Relaxed structures from a DFT study of B in place of Al at the 180° domain wall on (21-30) in wurtzite AlN

They can include metastable forms and reference structures, such as a clean host or a free molecule. Learned potentials proposed many of the starting structures, and made any amorphous part.

The defect with the wall at one place (Al107BN108), relaxed in r2SCAN+rVV10:
216
Lattice="9.8285 0 0 0 8.3758 0 -0.0001 2.9919 28.0527" pbc="T T T"
N 2.593 0.243 0.38
N 7.508 0.243 0.38
Al 4.518 0.256 0.386
Al 9.433 0.256 0.387
N 0.136 2.029 0.73
Al 2.061 2.014 0.731
N 5.05 2.029 0.729
Al 6.976 2.014 0.731
N 2.59 5.635 1.424
Al 4.52 5.639 1.432
N 7.506 5.635 1.424
Al 9.435 5.639 1.434
Al 2.045 7.419 1.744
Al 6.959 7.419 1.744
N 0.149 7.427 1.754
N 5.064 7.426 1.752
N 2.604 2.64 2.444
Al 4.503 2.64 2.439
N 7.519 2.64 2.444
Al 9.418 2.64 2.441
N 0.148 4.431 2.796
Al 2.047 4.434 2.787
N 5.062 4.431 2.792
Al 6.962 4.434 2.786
N 2.602 8.023 3.479
Al 4.504 8.026 3.483
N 7.516 8.023 3.479
Al 9.419 8.026 3.486
N 0.145 1.445 3.831
Al 2.049 1.442 3.829
N 5.06 1.445 3.828
Al 6.963 1.442 3.829
N 2.602 5.029 4.521
Al 4.505 5.03 4.523
N 7.518 5.029 4.52
Al 9.42 5.03 4.528
N 0.146 6.827 4.867
Al 2.05 6.826 4.864
N 5.06 6.826 4.863
Al 6.965 6.826 4.863
N 2.603 2.04 5.558
Al 4.507 2.04 5.557
N 7.518 2.04 5.558
Al 9.421 2.041 5.563
N 0.146 3.836 5.918
Al 2.049 3.835 5.909
N 5.06 3.836 5.907
Al 6.965 3.836 5.906
N 2.603 7.423 6.594
Al 4.507 7.424 6.593
N 7.518 7.424 6.593
Al 9.421 7.425 6.598
N 0.146 0.846 6.95
Al 2.05 0.844 6.943
N 5.061 0.843 6.94
Al 6.965 0.843 6.941
N 2.601 4.431 7.641
Al 4.506 4.432 7.637
N 7.52 4.432 7.636
Al 9.424 4.433 7.654
N 0.147 6.234 7.987
Al 2.05 6.23 7.981
N 5.061 6.228 7.977
Al 6.966 6.229 7.977
N 2.605 1.44 8.669
Al 4.509 1.44 8.669
N 7.518 1.441 8.67
Al 9.421 1.444 8.682
Al 2.051 3.232 9.027
N 5.061 3.235 9.018
Al 6.966 3.236 9.018
N 0.147 3.233 9.054
N 2.604 6.829 9.709
Al 4.507 6.827 9.705
N 7.52 6.828 9.704
Al 9.424 6.836 9.717
N 0.148 8.642 10.079
Al 2.051 8.628 10.058
N 5.061 8.622 10.053
Al 6.967 8.622 10.053
N 7.526 3.836 10.741
N 2.598 3.818 10.76
Al 4.513 3.822 10.753
Al 9.421 3.835 10.797
N 0.156 5.626 11.079
Al 2.055 5.622 11.085
N 5.058 5.623 11.081
Al 6.962 5.626 11.079
N 2.596 9.234 11.785
Al 4.514 9.228 11.782
N 7.528 9.211 11.78
Al 9.424 9.227 11.828
N 5.114 2.637 12.129
Al 7.027 2.638 12.13
Al 2.012 2.648 12.162
N 0.085 2.691 12.309
N 2.6 6.204 12.82
Al 4.513 6.21 12.813
N 7.526 6.22 12.799
Al 9.421 6.167 12.805
Al 2.056 8.004 13.148
N 5.058 8.01 13.149
Al 6.962 8.008 13.146
N 0.156 7.974 13.154
N 2.656 3.235 13.834
Al 4.53 3.229 13.841
N 7.732 3.237 13.836
B 9.358 3.218 13.841
N 0.09 4.823 14.142
Al 2.009 4.972 14.172
N 5.117 5.005 14.176
Al 7.025 5.009 14.18
Al 9.419 8.654 14.837
N 2.605 8.643 14.865
Al 4.512 8.64 14.875
N 7.534 8.616 14.864
N 0.069 2.164 15.033
Al 2.02 2.055 15.137
N 5.119 2.035 15.174
Al 7.06 2.042 15.179
N 2.583 5.63 15.861
Al 4.523 5.643 15.867
N 7.518 5.645 15.887
Al 9.436 5.619 15.851
N 0.143 7.423 16.189
Al 2.067 7.41 16.207
N 5.049 7.418 16.223
Al 6.98 7.411 16.22
Al 0.197 2.677 16.933
N 2.121 2.628 16.951
Al 5.18 2.65 16.977
N 7.102 2.649 16.991
Al 2.682 4.395 17.319
N 4.611 4.411 17.325
Al 7.615 4.422 17.343
N 9.535 4.435 17.335
Al 0.234 8.026 18.012
N 2.162 8.023 18.014
Al 5.146 8.032 18.028
N 7.075 8.031 18.024
Al 2.698 9.813 18.318
N 4.6 9.823 18.335
Al 7.629 9.812 18.343
N 9.522 9.82 18.315
Al 0.255 5.035 19.038
N 2.152 5.03 19.035
Al 5.159 5.031 19.034
N 7.058 5.038 19.046
Al 2.706 6.826 19.376
N 4.605 6.824 19.386
Al 7.62 6.83 19.383
N 9.52 6.827 19.382
Al 0.251 10.419 20.06
N 2.152 10.415 20.061
Al 5.161 10.418 20.072
N 7.066 10.416 20.073
Al 2.706 3.832 20.419
N 4.609 3.836 20.422
Al 7.619 3.835 20.424
N 9.523 3.836 20.418
Al 0.25 7.425 21.112
N 2.152 7.421 21.11
Al 5.163 7.423 21.116
N 7.066 7.424 21.116
N 9.525 9.223 21.449
Al 2.703 9.219 21.45
N 4.608 9.22 21.455
Al 7.619 9.22 21.457
Al 0.248 4.431 22.149
N 2.152 4.431 22.148
Al 5.162 4.432 22.151
N 7.066 4.432 22.152
Al 2.705 6.227 22.495
N 4.609 6.227 22.498
Al 7.62 6.228 22.498
N 9.524 6.228 22.495
Al 0.248 9.818 23.186
N 2.153 9.816 23.184
Al 5.162 9.817 23.189
N 7.067 9.817 23.189
Al 2.707 3.236 23.531
N 4.61 3.237 23.536
Al 7.621 3.237 23.533
N 9.524 3.238 23.535
Al 0.25 6.826 24.225
N 2.153 6.822 24.226
Al 5.163 6.826 24.227
N 7.067 6.823 24.228
Al 2.707 8.617 24.568
N 4.61 8.62 24.574
Al 7.622 8.618 24.57
N 9.525 8.621 24.572
Al 0.251 3.832 25.269
N 2.15 3.836 25.262
Al 5.165 3.832 25.27
N 7.064 3.836 25.264
Al 2.709 5.627 25.615
N 4.608 5.627 25.611
Al 7.624 5.628 25.616
N 9.522 5.627 25.611
Al 0.253 9.224 26.309
N 2.149 9.216 26.3
Al 5.167 9.224 26.31
N 7.063 9.216 26.302
Al 2.692 11.004 26.622
N 4.621 11.008 26.631
Al 7.607 11.004 26.623
N 9.536 11.008 26.631
N 2.162 6.238 27.325
N 7.077 6.239 27.326
Al 0.237 6.253 27.324
Al 5.151 6.253 27.323
Al 2.693 8.011 27.667
N 4.618 8.024 27.674
Al 7.608 8.011 27.668
N 9.534 8.024 27.675

The defect with the wall at one place (Al107BN108), relaxed in r2SCAN+rVV10:
216
Lattice="9.8285 0 0 0 8.3758 0 -0.0001 2.9919 28.0527" pbc="T T T"
N 2.594 0.243 0.38
N 7.509 0.243 0.38
Al 4.519 0.256 0.387
Al 9.434 0.256 0.387
N 0.136 2.029 0.73
Al 2.062 2.014 0.731
N 5.051 2.029 0.729
Al 6.977 2.014 0.731
N 2.591 5.635 1.424
Al 4.52 5.639 1.432
N 7.506 5.635 1.424
Al 9.435 5.639 1.434
Al 2.045 7.419 1.744
Al 6.96 7.419 1.743
N 0.149 7.427 1.754
N 5.064 7.426 1.753
N 2.604 2.64 2.444
Al 4.503 2.64 2.439
N 7.519 2.64 2.443
Al 9.418 2.64 2.441
N 0.148 4.431 2.796
Al 2.047 4.434 2.787
N 5.062 4.431 2.792
Al 6.962 4.434 2.786
N 2.601 8.023 3.479
Al 4.504 8.026 3.484
N 7.516 8.023 3.479
Al 9.418 8.026 3.486
N 0.144 1.446 3.831
Al 2.048 1.442 3.829
N 5.059 1.445 3.828
Al 6.963 1.442 3.828
N 2.601 5.029 4.522
Al 4.504 5.03 4.523
N 7.517 5.029 4.52
Al 9.419 5.03 4.529
N 0.145 6.828 4.867
Al 2.049 6.826 4.864
N 5.059 6.826 4.864
Al 6.964 6.826 4.862
N 2.602 2.04 5.558
Al 4.505 2.04 5.557
N 7.516 2.04 5.557
Al 9.42 2.041 5.563
N 0.144 3.836 5.918
Al 2.048 3.835 5.909
N 5.059 3.836 5.907
Al 6.964 3.836 5.906
N 2.602 7.424 6.595
Al 4.505 7.424 6.593
N 7.516 7.424 6.593
Al 9.42 7.426 6.598
N 0.144 0.846 6.949
Al 2.048 0.844 6.942
N 5.059 0.843 6.939
Al 6.963 0.844 6.94
N 2.599 4.431 7.641
Al 4.504 4.432 7.637
N 7.518 4.432 7.636
Al 9.422 4.433 7.654
N 0.145 6.235 7.987
Al 2.047 6.23 7.981
N 5.059 6.228 7.977
Al 6.964 6.229 7.977
N 2.603 1.44 8.669
Al 4.506 1.441 8.668
N 7.516 1.442 8.669
Al 9.418 1.445 8.682
Al 2.048 3.232 9.028
N 5.058 3.235 9.019
Al 6.964 3.236 9.018
N 0.145 3.233 9.054
N 2.601 6.829 9.71
Al 4.504 6.827 9.706
N 7.517 6.828 9.704
Al 9.421 6.837 9.717
N 0.145 8.643 10.079
Al 2.048 8.628 10.057
N 5.058 8.622 10.052
Al 6.964 8.622 10.052
N 7.523 3.837 10.74
N 2.594 3.818 10.762
Al 4.51 3.822 10.753
Al 9.417 3.837 10.796
N 0.153 5.627 11.08
Al 2.052 5.623 11.086
N 5.055 5.623 11.082
Al 6.958 5.626 11.079
N 2.592 9.234 11.784
Al 4.509 9.228 11.779
N 7.524 9.21 11.777
Al 9.419 9.228 11.826
N 5.111 2.635 12.13
Al 7.025 2.636 12.13
Al 2.008 2.647 12.167
N 0.08 2.692 12.312
N 2.596 6.207 12.822
Al 4.511 6.21 12.816
N 7.522 6.221 12.799
Al 9.418 6.167 12.806
Al 2.051 8.008 13.149
N 5.054 8.012 13.147
Al 6.959 8.01 13.144
N 0.152 7.975 13.151
N 2.649 3.231 13.837
Al 4.525 3.233 13.835
N 7.723 3.231 13.835
B 9.354 3.227 13.829
N 0.081 4.821 14.139
Al 2.006 4.971 14.165
N 5.112 5.007 14.178
Al 7.025 5.006 14.174
Al 9.417 8.647 14.835
N 2.6 8.645 14.865
Al 4.509 8.632 14.872
N 7.526 8.619 14.861
N 0.083 2.159 15.05
N 5.113 2.042 15.198
Al 7.021 2.044 15.2
Al 2.005 2.066 15.173
N 2.599 5.618 15.874
Al 4.506 5.626 15.892
N 7.529 5.627 15.904
Al 9.417 5.596 15.879
N 0.138 7.413 16.183
Al 2.067 7.411 16.2
N 5.047 7.413 16.22
Al 6.982 7.411 16.213
N 2.58 2.642 16.893
Al 4.52 2.659 16.898
N 7.514 2.661 16.915
Al 9.428 2.693 16.857
N 0.145 4.439 17.261
Al 2.066 4.418 17.252
N 5.043 4.431 17.263
Al 6.97 4.424 17.259
Al 0.236 8.026 18.004
N 2.16 8.013 18.01
Al 5.153 8.035 18.023
N 7.079 8.027 18.017
N 9.55 9.811 18.322
Al 2.687 9.788 18.354
N 4.613 9.806 18.358
Al 7.623 9.797 18.356
Al 0.24 5.042 19.065
N 2.169 5.036 19.058
Al 5.146 5.042 19.07
N 7.075 5.041 19.061
Al 2.712 6.821 19.376
N 4.607 6.83 19.388
Al 7.625 6.823 19.378
N 9.521 6.83 19.38
Al 0.255 10.418 20.053
N 2.152 10.416 20.069
Al 5.169 10.416 20.067
N 7.071 10.418 20.069
Al 2.71 3.833 20.417
N 4.609 3.83 20.426
Al 7.624 3.837 20.416
N 9.524 3.831 20.419
Al 0.253 7.429 21.112
N 2.155 7.425 21.11
Al 5.168 7.428 21.118
N 7.07 7.426 21.112
N 9.527 9.225 21.449
Al 2.709 9.219 21.457
N 4.613 9.223 21.458
Al 7.624 9.22 21.457
N 2.155 4.43 22.149
Al 0.252 4.43 22.151
Al 5.167 4.431 22.155
N 7.07 4.431 22.15
Al 2.707 6.227 22.494
N 4.612 6.227 22.497
Al 7.622 6.228 22.495
N 9.527 6.228 22.493
Al 0.251 9.818 23.186
N 2.155 9.816 23.187
Al 5.165 9.818 23.19
N 7.07 9.817 23.188
Al 2.709 3.237 23.532
N 4.612 3.238 23.538
Al 7.624 3.237 23.533
N 9.527 3.238 23.535
Al 0.252 6.826 24.224
N 2.155 6.822 24.225
Al 5.166 6.826 24.226
N 7.07 6.822 24.226
Al 2.71 8.617 24.569
N 4.613 8.62 24.575
Al 7.625 8.617 24.569
N 9.527 8.621 24.572
Al 0.253 3.832 25.27
N 2.152 3.836 25.263
Al 5.167 3.833 25.271
N 7.067 3.836 25.263
Al 2.711 5.627 25.615
N 4.61 5.627 25.611
Al 7.625 5.628 25.615
N 9.524 5.627 25.61
Al 0.255 9.224 26.309
N 2.151 9.216 26.301
Al 5.169 9.224 26.311
N 7.065 9.216 26.301
Al 2.694 11.004 26.623
N 4.623 11.008 26.632
Al 7.609 11.004 26.623
N 9.537 11.008 26.631
N 2.163 6.238 27.326
N 7.078 6.239 27.326
Al 0.238 6.253 27.323
Al 5.152 6.253 27.324
Al 2.695 8.011 27.668
N 4.62 8.024 27.675
Al 7.61 8.011 27.668
N 9.535 8.024 27.675
